Relaxed crystal structures

Lu6FeSb2 (P-62m), relaxed in PBEsol:
{"group": "P-62m", "cell": {"a": 7.878, "c": 3.991}, "sites": [["Lu", "3f", 0.3901, 0, 0], ["Lu", "3g", 0.7662, 0, 0.5], ["Fe", "1a", 0, 0, 0], ["Sb", "2d", "1/3", "2/3", 0.5]]}
